Relaxed structures: amorphous SiO2/HfO2 with an oxide layer of 75% Zr and 25% Ba

Each slab has the added oxide between SiO2 below and HfO2 above. Learned potentials melted, quenched and relaxed it. DFT then relaxed only its middle, for up to 12 steps.

A slab (Ba2Hf24O110Si24Zr6), relaxed in r2SCAN:
166
Lattice="10.5 0 0 0 10.5 0 0 0 30" pbc="T T F"
O 2.996 5.014 5.357
O 5.246 6.572 5.697
O 5.366 3.873 5.758
Si 4.455 5.193 6.059
O 0.257 4.085 6.321
O 7.318 8.254 6.292
Si 1.819 4.564 6.424
O 7.016 1.911 6.496
O 10.146 8.079 6.646
Si 5.887 7.631 6.782
O 3.101 0.407 6.878
O 2.465 3.141 6.945
Si 5.922 2.995 7.018
O 4.772 8.794 7.035
O 1.563 6.036 7.088
Si 8.675 8.676 7.13
O 8.685 10.321 7.178
Si 8.118 1.306 7.53
Si 0.922 7.451 7.527
O 2.119 8.527 7.464
Si 3.167 1.871 7.626
O 9.255 2.443 7.641
Si 3.418 9.474 7.611
O 4.248 5.209 7.717
O 4.739 2.2 7.774
Si 10.026 3.853 7.774
O 6.521 4.073 8.108
O 9.201 5.213 8.175
O 6.17 6.789 8.155
Si 5.619 5.339 8.628
O 8.483 7.932 8.555
O 7.323 1.287 8.945
O 0.644 3.569 8.928
O 0.328 7.123 9.02
O 2.486 1.594 9.081
Si 9.276 6.598 9.074
O 3.622 9.763 9.213
Si 1.504 2.602 9.945
O 5.253 5.174 10.157
Si 7.078 1.419 10.514
O 8.513 6.311 10.486
Si 3.1 9.173 10.579
O 1.463 9.365 10.622
O 5.483 1.197 10.8
O 0.736 1.474 10.859
O 7.586 2.845 11.027
O 2.212 3.512 11.089
O 3.721 7.877 11.136
O 7.966 0.444 11.462
Si 1.304 0.156 11.582
O 3.243 0.028 11.725
Si 5.243 5.288 11.758
Si 7.814 6.957 11.816
O 7.722 8.538 11.822
O 6.248 6.544 12.119
Si 4.767 0.747 12.19
O 3.669 5.262 12.26
O 0.777 5.404 12.271
Si 2.175 4.45 12.432
O 6.061 4.122 12.479
Si 7.475 3.324 12.582
Si 7.486 9.922 12.62
O 8.909 4.048 12.738
O 5.86 10.189 12.833
O 0.612 10.314 12.928
O 8.852 6.568 13.018
O 4.384 1.915 13.179
Si 9.872 5.275 13.173
Ba 2.915 7.51 13.441
O 7.151 2.363 13.857
O 2.063 3.999 13.953
O 8.33 9.863 14.017
O 10.212 5.15 14.717
O 0.848 8.264 14.788
O 4.601 8.699 14.818
Zr 10.357 9.979 14.81
Zr 5.371 2.565 14.875
O 5.113 4.501 14.889
O 1.096 0.91 15.272
O 4.149 0.893 15.617
Ba 6.912 7.751 15.615
Zr 1.189 4.525 15.911
Si 4.303 9.79 15.94
O 2.702 6.11 16.092
O 2.93 3.314 16.374
Zr 2.279 1.42 16.707
Zr 4.36 4.871 16.667
Zr 1.493 7.839 16.654
O 2.863 9.555 16.708
O 0.474 2.923 16.943
O 10.447 9.46 16.887
O 5.508 2.963 16.998
O 0.303 6.245 17.035
O 5.563 9.656 16.976
O 5.542 6.403 17.233
O 1.372 0.984 18.559
O 3.932 1.121 18.679
O 1.328 8.042 18.718
O 9.362 1.092 18.838
O 1.395 4.571 18.79
O 4.072 4.614 18.81
Hf 0.131 2.859 18.949
O 9.344 4.524 18.882
O 3.995 7.995 18.93
O 9.329 7.962 18.874
Hf 5.122 9.802 18.921
Hf 10.476 9.795 18.932
O 6.514 4.58 18.969
Hf 5.436 2.778 19.082
Hf 0.12 6.198 19.09
O 6.465 0.776 19.292
Hf 5.431 6.394 19.283
O 6.5 8.381 19.37
Hf 2.67 1.042 20.318
Hf 2.719 4.537 20.349
Hf 8.101 1.195 20.398
Hf 7.96 4.53 20.372
Hf 8.114 7.912 20.43
Hf 2.641 8.063 20.385
O 1.559 2.744 20.47
O 1.447 9.825 20.476
O 6.862 2.807 20.599
O 1.574 6.313 20.577
O 6.89 6.29 20.701
O 9.076 9.803 20.75
O 4.1 2.791 20.761
O 9.375 2.803 20.819
O 9.386 6.261 20.843
O 4.062 9.863 20.795
O 4.085 6.259 20.864
O 2.924 1.059 22.507
O 8.175 1.06 22.496
O 2.925 4.538 22.505
O 8.176 4.537 22.497
O 2.937 8.048 22.502
O 8.188 8.048 22.492
O 0.205 1.05 22.703
O 5.453 1.05 22.702
O 0.205 4.543 22.703
O 5.454 4.543 22.702
O 0.216 8.046 22.693
O 5.464 8.047 22.69
Hf 4.337 2.797 22.993
Hf 9.588 2.796 22.986
Hf 4.349 6.296 22.984
Hf 9.601 6.294 22.98
Hf 4.348 9.797 22.986
Hf 9.601 9.797 22.978
Hf 1.679 1.047 24.094
Hf 6.932 1.048 24.085
Hf 1.68 4.543 24.093
Hf 6.932 4.543 24.086
Hf 1.686 8.045 24.087
Hf 6.938 8.046 24.078
O 8.233 6.295 24.448
O 8.233 9.8 24.447
O 0.531 2.796 24.516
O 2.975 2.799 24.474
O 5.783 2.798 24.515
O 8.225 2.798 24.465
O 0.542 6.299 24.51
O 2.983 6.295 24.457
O 5.793 6.301 24.506
O 0.541 9.793 24.509
O 2.982 9.799 24.458
O 5.794 9.794 24.508

A slab (Ba2Hf24O110Si24Zr6), relaxed in r2SCAN:
166
Lattice="10.5 0 0 0 10.5 0 0 0 29" pbc="T T F"
O 10.183 8.895 5.028
O 0.717 1.18 5.252
O 9.416 6.224 5.3
O 10.373 3.712 5.377
O 7.665 4.291 5.649
O 4.187 0.811 5.746
Si 0.645 10.102 5.723
O 5.076 3.48 5.791
Si 9.2 7.764 5.794
O 7.568 8.087 5.848
O 2.51 2.918 5.928
O 2.205 9.547 5.879
Si 9.216 4.729 5.953
Si 0.905 2.618 6.054
O 4.89 8.663 6.201
Si 3.995 2.358 6.32
Si 6.223 4.49 6.397
O 5.842 6.102 6.359
Si 3.746 9.859 6.42
Si 6.169 7.696 6.657
O 10.27 10.38 7.057
O 9.73 7.758 7.329
O 9.373 4.705 7.583
O 0.59 2.769 7.674
O 4.166 2.169 7.941
O 6.368 3.982 7.925
O 3.679 10.112 8.04
Si 9.988 9.17 8.071
O 6.127 0.39 8.222
O 6.428 7.874 8.28
Si 10.389 3.931 8.596
Si 4.596 0.791 8.703
O 0.977 9.071 8.691
O 8.571 9.499 8.748
O 1.008 5.006 9.06
Si 7.448 0.118 9.177
O 8.156 1.576 9.196
Si 6.072 4.287 9.476
O 5.676 5.822 9.611
Si 6.582 7.146 9.737
O 9.907 3.296 9.945
O 8.17 6.79 9.901
O 4.945 3.407 10.204
Si 1.185 8.508 10.239
O 4.313 0.904 10.273
Si 8.471 2.712 10.28
O 7.424 3.936 10.306
O 1.882 7.049 10.341
Si 1.208 5.584 10.553
O 6.966 10.266 10.685
O 10.137 8.346 10.805
Si 9.211 7.043 11.108
Si 4.66 2.183 11.206
O 6.175 7.803 11.188
O 1.969 9.501 11.249
O 10.245 5.811 11.281
O 2.034 4.568 11.466
O 8.616 2.193 11.763
O 6.001 1.764 12.052
Si 6.649 0.216 12.226
O 3.534 2.587 12.237
O 0.918 2.235 12.33
Si 2.098 3.304 12.491
O 8.351 7.181 12.496
Si 6.64 7.093 12.626
O 6.139 5.605 12.661
Si 1.877 9.536 12.893
Zr 9.844 1.131 12.963
O 5.416 9.947 12.966
O 7.973 0.109 13.119
O 0.356 9.949 13.268
Ba 7.283 3.713 13.403
O 2.963 0.073 13.543
O 2.134 8.124 13.617
O 2.173 3.904 13.992
O 6.412 7.751 14.111
Si 4.429 10.314 14.213
O 9.499 2.209 14.528
O 5.017 1.145 14.955
Ba 9.388 7.769 15.003
O 4.244 9.126 15.361
O 1.17 6.347 15.504
Hf 2.351 7.936 15.595
O 3.832 6.416 15.698
Zr 2.217 4.65 15.759
Zr 5.593 7.287 15.93
O 7.414 3.495 16.093
O 0.801 9.178 16.116
O 7.37 6.316 16.217
Zr 9.191 2.332 16.442
O 4.155 3.652 16.422
O 0.443 3.784 16.448
Zr 5.746 2.231 16.453
O 7.576 0.933 16.665
O 5.809 8.69 17.614
Hf 7.506 4.985 17.746
O 9.891 0.963 17.833
O 2.6 8.374 17.773
O 5.534 5.983 17.918
O 9.161 8.817 17.855
O 5.4 0.854 17.98
O 2.283 5.662 17.988
O 9.41 5.954 17.997
Hf 0.631 9.738 18.025
O 2.363 0.443 18.058
Zr 7.492 9.882 18.073
O 2.258 3.271 18.234
O 9.032 3.463 18.209
O 5.999 3.465 18.251
Hf 4.037 4.344 18.428
Hf 0.474 4.426 18.449
Hf 4.024 9.77 18.386
O 0.605 8.224 19.443
Hf 2.333 7.048 19.485
Hf 9.267 7.232 19.507
Hf 2.244 1.785 19.612
Hf 5.816 7.106 19.607
O 7.463 8.271 19.647
Hf 9.283 1.922 19.686
Hf 5.909 1.997 19.727
O 7.563 0.411 19.793
O 7.487 5.734 19.802
O 4.112 8.243 19.753
O 4.078 2.923 19.877
O 0.476 3.002 19.906
O 0.55 0.418 20.041
O 4.023 5.693 20.035
O 0.581 5.767 20.037
O 4.004 0.372 20.078
O 7.594 2.856 20.223
O 2.293 1.538 21.696
O 5.792 1.536 21.696
O 9.299 1.541 21.698
O 2.292 6.788 21.694
O 5.796 6.785 21.692
O 9.303 6.79 21.695
O 2.29 4.261 21.892
O 5.792 4.258 21.889
O 9.293 4.261 21.889
O 2.294 9.511 21.895
O 5.793 9.508 21.89
O 9.295 9.511 21.894
Hf 0.544 0.126 22.182
Hf 4.043 0.124 22.181
Hf 7.543 0.123 22.181
Hf 0.542 5.378 22.178
Hf 4.04 5.373 22.174
Hf 7.542 5.373 22.177
Hf 2.289 2.788 23.281
Hf 5.79 2.787 23.281
Hf 9.293 2.79 23.281
Hf 2.293 8.037 23.281
Hf 5.793 8.034 23.279
Hf 9.296 8.039 23.283
O 4.044 6.739 23.648
O 7.544 6.742 23.648
O 0.543 1.496 23.654
O 4.041 1.491 23.654
O 7.539 1.492 23.652
O 0.539 3.938 23.708
O 4.041 3.933 23.702
O 7.541 3.934 23.703
O 0.543 6.744 23.655
O 0.545 9.187 23.711
O 4.045 9.181 23.706
O 7.541 9.183 23.707

A slab (Ba2Hf24O110Si24Zr6), relaxed in r2SCAN:
166
Lattice="10.5 0 0 0 10.5 0 0 0 29" pbc="T T F"
O 1.71 0.561 5.167
O 2.025 3.406 5.295
O 9.518 6.581 5.547
O 8.828 3.955 5.606
O 2.77 6.049 5.557
O 10.242 9.147 5.641
O 4.935 7.755 5.67
O 2.35 8.626 5.675
Si 1.447 2 5.888
O 10.325 1.927 6.011
Si 1.227 9.735 6.011
O 7.623 1.511 6.116
Si 3.375 7.465 6.125
O 7.717 8.217 6.222
Si 2.111 4.739 6.271
Si 9.323 7.994 6.329
Si 8.882 2.516 6.383
Si 9.522 5.212 6.39
Si 6.15 8.318 6.642
O 5.924 9.937 6.734
O 0.576 4.932 6.769
Si 6.875 0.625 7.282
O 2.175 1.933 7.345
O 3.033 4.495 7.566
O 1.116 10.161 7.6
O 8.635 5.38 7.757
O 3.365 7.484 7.751
O 9.944 7.774 7.835
O 8.842 2.826 7.981
O 5.944 7.46 8.022
O 8.086 10.448 8.127
O 5.98 1.523 8.274
Si 1.67 0.915 8.498
Si 8.258 4.146 8.732
Si 4.543 7.228 8.84
O 6.67 3.954 8.956
Si 3.186 4.529 9.148
O 0.173 1.171 9.193
Si 9.263 0.246 9.345
O 4.085 3.196 9.292
Si 0.05 7.982 9.315
O 2.822 0.255 9.432
Si 5.636 2.722 9.37
O 1.639 8.302 9.434
O 4.167 5.823 9.58
O 1.66 4.626 9.689
O 9.766 9.283 9.839
O 4.232 8.424 9.935
O 9.329 4.311 9.99
Si 2.789 9.236 10.044
O 10.415 6.64 10.212
Si 0.238 5.041 10.467
O 8.461 0.837 10.627
O 5.726 2.446 10.968
O 2.506 9.338 11.623
O 0.631 4.777 12
O 3.539 3.801 12.109
O 5.875 4.84 12.101
Si 8.39 0.309 12.172
O 1.773 1.471 12.169
Si 5.11 3.364 12.227
O 8.492 9.17 12.222
O 7.629 6.742 12.316
Ba 4.108 6.901 12.607
Si 2.256 0.046 12.712
O 7.048 0.715 12.917
O 9.612 0.886 13.037
Si 7.571 8.191 13.114
Zr 1.719 3.249 13.177
Si 6.952 5.487 13.154
O 3.706 0.177 13.395
O 6.088 8.791 13.431
O 5.599 2.664 13.61
O 7.893 4.334 13.735
O 1.137 9.902 13.706
Ba 0.083 6.765 13.973
Zr 5.49 0.353 14.077
Si 10.497 0.418 14.323
O 6.122 6.222 14.334
O 3.09 3.049 14.542
O 0.506 4.338 14.561
O 2.591 7.328 14.56
O 8.242 7.882 14.571
O 0.712 1.789 14.803
Zr 7.084 3.29 15.293
O 9.745 10.126 15.499
O 4.936 9.4 15.728
O 5.447 1.473 15.828
O 8.507 1.917 15.784
Hf 6.63 7.725 15.87
Zr 10.341 3.267 16.058
Hf 3.284 8.128 16.153
Zr 3.776 3.021 16.321
O 5.483 4.135 16.285
O 8.53 4.382 16.355
O 4.912 6.912 16.505
O 2.091 9.626 16.653
O 1.916 3.824 16.758
O 7.182 9.486 16.867
Hf 8.755 0.263 17.113
O 7.237 6.571 17.391
Zr 5.396 0.124 17.46
O 10.479 1.528 17.719
O 3.496 1.442 17.754
O 2.807 6.873 17.764
O 0.014 6.537 17.879
O 7.058 1.253 17.995
O 10.357 4.106 18.027
Hf 5.37 5.573 17.973
Hf 1.345 10.476 18.202
Hf 1.649 5.185 18.265
Hf 8.646 5.305 18.325
O 9.982 9.506 18.325
O 3.852 4.168 18.361
O 4.385 9.23 18.496
O 6.736 4.294 18.668
Hf 10.463 7.794 19.442
Hf 3.355 2.544 19.528
Hf 10.403 2.671 19.544
Hf 3.396 7.829 19.52
O 1.706 9.039 19.534
Hf 7.144 2.522 19.585
O 1.685 3.788 19.744
O 4.926 6.481 19.745
O 8.776 3.834 19.819
O 1.713 1.268 19.872
O 5.21 1.693 19.923
O 8.868 6.622 19.904
O 8.796 1.326 19.978
O 1.664 6.524 19.99
O 3.461 2.505 21.627
O 6.961 2.513 21.632
O 10.454 2.509 21.621
O 3.469 7.754 21.622
O 6.976 7.761 21.626
O 10.46 7.755 21.617
O 3.466 5.226 21.823
O 6.965 5.233 21.829
O 10.464 5.227 21.819
O 3.468 10.478 21.814
O 6.966 10.482 21.822
O 10.462 10.482 21.811
Hf 1.713 1.094 22.1
Hf 5.216 1.097 22.113
Hf 8.713 1.101 22.106
Hf 1.715 6.34 22.104
Hf 5.216 6.345 22.111
Hf 8.718 6.348 22.108
Hf 3.461 3.755 23.215
Hf 6.963 3.762 23.219
Hf 10.461 3.756 23.211
Hf 3.467 9.008 23.205
Hf 6.971 9.01 23.211
Hf 10.466 9.009 23.201
O 1.706 2.46 23.576
O 5.208 2.463 23.588
O 8.714 2.467 23.584
O 1.713 4.903 23.638
O 5.21 4.906 23.643
O 8.715 4.911 23.64
O 1.715 7.712 23.57
O 5.221 7.713 23.581
O 8.725 7.716 23.583
O 1.716 10.154 23.625
O 5.216 10.154 23.635
O 8.719 10.16 23.633

A slab (Ba2Hf24O110Si24Zr6), relaxed in r2SCAN:
166
Lattice="10.5 0 0 0 10.5 0 0 0 30" pbc="T T F"
O 8.546 9.016 5.455
O 9.991 1.163 5.652
O 8.214 6.169 5.685
O 1.482 3.083 6.081
O 9.409 3.753 6.098
Si 7.879 7.685 6.219
Si 9.007 10.452 6.207
O 6.736 4.058 6.281
O 7.59 0.715 6.424
Si 10.462 2.546 6.441
O 2.165 5.665 6.364
O 6.249 7.796 6.374
Si 8.198 4.75 6.528
O 4.088 3.887 6.701
O 3.49 7.952 6.668
Si 2.477 4.132 6.849
O 5.176 10.099 6.89
Si 4.969 8.501 7.112
Si 5.566 3.624 7.329
Si 2.273 7.023 7.262
O 0.841 7.789 7.311
Si 6.334 0.602 7.442
O 9.816 9.944 7.532
O 5.664 2.043 7.642
O 8.616 7.689 7.656
O 10.492 2.224 8.024
Si 10.016 8.405 8.033
O 8.33 4.993 8.145
O 2.137 4.033 8.433
O 5.89 4.426 8.728
O 4.992 8.235 8.701
O 6.987 0.029 8.807
O 2.608 6.528 8.787
Si 1.083 2.913 9.061
Si 7.31 4.896 9.409
O 10.273 7.828 9.52
O 1.956 1.702 9.612
O 3.793 10.411 9.626
Si 4.578 9.071 10.023
O 7.982 3.62 10.152
O 0.21 3.588 10.258
Si 3.294 1.249 10.408
O 6.903 6.147 10.374
Si 3.105 6.538 10.407
Si 7.265 10.291 10.367
O 8.62 9.448 10.467
O 4.387 2.317 10.707
O 3.56 8.075 10.799
Si 9.981 8.678 10.826
O 5.913 9.533 10.897
Si 9.327 3.957 10.969
O 4.434 5.68 10.963
O 0.887 9.467 10.992
O 7.711 1.089 11.268
O 1.927 6.036 11.448
O 9.146 5.414 11.566
Si 5.888 6.056 11.677
O 2.669 0.764 11.895
O 10.489 1.049 11.98
Si 1.254 0.03 12.144
O 9.678 8.007 12.242
Si 8.956 1.415 12.271
O 9.053 3.054 12.379
O 5.646 7.355 12.646
O 6.604 4.992 12.726
Ba 4.553 2.936 13.032
Si 1.737 5.638 13.059
Zr 8.646 5.011 13.476
O 0.218 5.15 13.497
O 1.335 9.778 13.577
O 8.633 0.752 13.677
O 2.91 4.751 13.679
O 1.753 7.069 13.939
Hf 10.423 7.818 13.981
O 6.283 10.219 14.217
Zr 5.386 8.483 14.275
O 6.703 2.294 14.645
O 8.792 6.752 14.602
Si 7.377 0.813 14.685
O 3.638 8.746 15.185
O 10.21 9.267 15.272
O 7.968 4.503 15.54
O 2.919 0.995 15.585
Zr 1.881 9.81 15.594
O 6.304 7.467 15.697
Ba 3.407 6.053 15.977
O 8.063 0.577 16.137
O 4.508 3.405 16.265
Hf 7.772 6.349 16.417
Zr 6.529 3.213 16.465
O 0.576 0.584 16.9
O 1.406 8.137 16.955
Hf 9.438 9.914 17.016
O 5.679 1.253 17.08
O 6.12 5.161 17.143
O 0.339 5.637 17.062
Zr 3.732 1.791 17.152
O 9.267 7.8 17.154
Si 0.259 7.196 17.574
O 2.742 0.144 18.344
O 2.279 2.91 18.5
O 10.208 2.886 18.494
O 2.675 5.755 18.453
O 8.014 6.114 18.543
O 7.242 3.001 18.577
O 7.936 10.183 18.553
Hf 0.898 1.176 18.839
Zr 0.931 4.645 18.764
Hf 6.349 0.881 18.956
O 10.444 9.8 18.994
Hf 6.26 5.191 19.142
O 0.199 6.894 19.21
O 4.62 1.898 19.334
O 5.242 6.852 19.392
O 5.323 9.88 19.733
Hf 8.847 2.975 20.068
Hf 3.509 6.361 20.13
Hf 3.458 9.998 20.118
Hf 9.006 6.418 20.246
Hf 3.387 3.044 20.297
O 4.711 4.518 20.262
O 10.05 4.626 20.301
Hf 8.937 10.068 20.27
O 10.054 1.34 20.439
O 2.675 8.213 20.592
O 2.307 1.201 20.698
O 7.524 1.238 20.675
O 2.159 4.696 20.703
O 7.573 4.784 20.718
O 8.159 8.213 20.701
O 3.544 2.968 22.362
O 8.794 2.969 22.369
O 3.546 6.466 22.36
O 8.797 6.465 22.367
O 3.545 9.964 22.36
O 8.797 9.966 22.369
O 1.016 2.971 22.557
O 6.269 2.972 22.56
O 1.019 6.47 22.559
O 6.27 6.472 22.561
O 1.018 9.971 22.56
O 6.27 9.973 22.559
Hf 2.132 1.222 22.844
Hf 2.133 4.721 22.845
Hf 2.134 8.221 22.845
Hf 7.384 1.222 22.852
Hf 7.385 4.722 22.854
Hf 7.385 8.222 22.852
Hf 4.797 2.97 23.946
Hf 4.797 6.471 23.947
Hf 4.797 9.97 23.945
Hf 10.049 2.97 23.951
Hf 10.049 6.47 23.951
Hf 10.049 9.97 23.952
O 3.502 1.219 24.315
O 8.754 1.222 24.325
O 3.504 4.722 24.317
O 8.755 4.722 24.327
O 3.504 8.219 24.318
O 8.756 8.218 24.326
O 0.695 1.222 24.373
O 5.943 1.221 24.373
O 0.697 4.72 24.371
O 5.944 4.72 24.374
O 0.696 8.222 24.372
O 5.944 8.223 24.373

A slab (Ba2Hf24O110Si24Zr6), relaxed in r2SCAN:
166
Lattice="10.5 0 0 0 10.5 0 0 0 29" pbc="T T F"
O 1.194 2.421 5.128
O 9.444 0.815 5.487
O 1.853 4.984 5.511
O 3.773 2.955 5.553
O 1.628 7.661 5.606
Si 2.246 3.444 5.846
O 3.962 6.274 5.832
O 5.391 8.342 5.762
O 7.312 9.922 5.787
O 5.031 0.62 5.902
Si 0.433 1.247 5.95
O 1.341 10.381 5.907
O 9.752 8.802 6.076
Si 2.404 6.354 6.201
O 6.418 5.698 6.333
Si 0.856 8.887 6.344
Si 8.786 10.09 6.339
Si 5.823 9.786 6.375
Si 4.861 2.137 6.46
O 6.269 3.005 6.472
Si 5.295 6.881 6.476
Si 6.443 4.4 7.325
O 2.088 3.343 7.445
O 0.125 1.775 7.453
O 2.34 6.485 7.83
O 1.108 8.76 7.942
O 4.353 1.982 8.011
O 5.719 9.681 8.004
O 8.699 10.322 7.955
O 5.27 7.155 8.077
O 5.158 4.375 8.321
Si 0.986 2.712 8.433
O 7.704 4.504 8.356
Si 1.553 7.498 8.843
Si 5.941 8.342 8.933
O 0.121 3.906 9.08
Si 4.705 3.068 9.21
O 7.55 8.285 9.196
O 0.294 6.611 9.363
Si 8.382 9.686 9.382
O 1.799 1.988 9.607
Si 7.784 4.296 9.971
O 5.732 2.146 10.078
Si 10.495 5.189 10.056
O 2.496 7.764 10.093
O 9.773 9.348 10.123
O 7.516 0.217 10.268
O 8.188 2.777 10.357
O 3.968 3.943 10.403
O 5.28 8.373 10.406
O 8.926 5.316 10.504
O 2.613 10.243 10.598
Si 7.079 1.669 10.839
O 6.486 4.749 10.803
Si 1.937 1.166 10.982
Si 2.395 8.819 11.303
O 0.774 4.988 11.431
O 0.421 0.843 11.508
Si 4.997 4.63 11.508
Si 10.281 9.858 11.581
O 4.79 6.204 11.873
Si 4.933 7.806 11.891
O 0.942 8.792 12.019
O 2.864 1.819 12.084
O 3.519 8.44 12.382
O 7.002 1.617 12.454
O 9.065 9.787 12.581
O 5.052 3.633 12.773
Ba 8.537 6.826 12.858
O 6.029 8.399 12.932
Si 1.061 4.789 13.023
O 2.666 4.856 13.184
O 0.781 3.26 13.57
Zr 3.034 2.957 13.694
Zr 8.28 0.689 13.898
O 0.257 5.857 13.893
O 7.273 4.87 14.183
O 8.657 2.625 14.331
Zr 6.435 3.15 14.402
Si 6.293 8.54 14.583
O 7.779 9.252 14.67
O 6.541 7.046 15.009
O 9.894 0.546 15.167
O 6.726 1.169 15.224
O 2.249 1.713 15.247
O 4.476 3.186 15.189
O 0.462 7.97 15.438
O 5.25 9.42 15.436
Hf 10.319 2.77 15.472
O 9.467 4.626 15.942
O 1.547 4.076 16.024
Hf 0.587 5.98 16.048
Zr 7.515 5.592 16.12
Zr 9.522 9.178 16.076
Ba 2.609 9.304 16.202
O 6.903 3.668 16.572
O 8.688 7.254 16.642
Hf 3.063 2.811 16.714
Hf 6.136 0.223 16.914
O 2.349 6.481 16.998
O 4.518 1.421 17.382
O 7.876 9.707 17.377
O 6.066 6.44 17.505
O 9.676 2.335 17.55
O 0.158 9.614 17.609
O 0.3 5.534 18.066
O 1.982 2.054 18.158
O 5.541 9.128 18.166
Hf 7.939 3.212 18.309
Zr 7.449 7.895 18.254
O 3.959 4.133 18.526
O 7.976 5.333 18.5
O 6.744 1.519 18.592
Hf 2.32 5.649 18.795
O 2.524 9.022 18.784
Hf 5.539 5.574 19.228
Hf 4.916 2.118 19.311
Hf 0.418 2.269 19.299
O 9.197 7.712 19.373
Hf 0.578 8.978 19.379
O 3.896 6.747 19.485
Hf 9.694 5.672 19.629
Hf 4.275 8.901 19.638
O 9.28 3.593 19.781
O 6.314 3.723 19.845
O 4.343 0.38 19.939
O 1.398 3.982 19.94
O 0.852 0.373 20.011
O 1.199 7.039 19.97
O 6.456 7.285 19.986
O 0.01 2.047 21.585
O 5.26 2.046 21.586
O 0.009 5.549 21.584
O 5.259 5.549 21.585
O 0.009 9.049 21.583
O 5.259 9.046 21.584
O 2.538 2.04 21.781
O 7.788 2.041 21.782
O 2.538 5.539 21.78
O 7.788 5.539 21.783
O 2.538 9.04 21.78
O 7.787 9.04 21.78
Hf 1.424 0.29 22.069
Hf 6.674 0.289 22.068
Hf 1.425 3.79 22.069
Hf 6.675 3.791 22.07
Hf 1.425 7.29 22.067
Hf 6.675 7.29 22.069
Hf 4.011 2.039 23.171
Hf 9.261 2.04 23.17
Hf 4.01 5.539 23.17
Hf 9.261 5.54 23.169
Hf 4.011 9.038 23.169
Hf 9.261 9.04 23.169
O 0.056 0.295 23.542
O 5.306 0.292 23.541
O 0.056 3.795 23.539
O 5.306 3.794 23.542
O 0.056 7.295 23.54
O 5.306 7.295 23.542
O 2.866 0.289 23.595
O 8.116 0.29 23.593
O 2.865 3.789 23.595
O 8.116 3.79 23.597
O 2.865 7.288 23.593
O 8.116 7.29 23.594
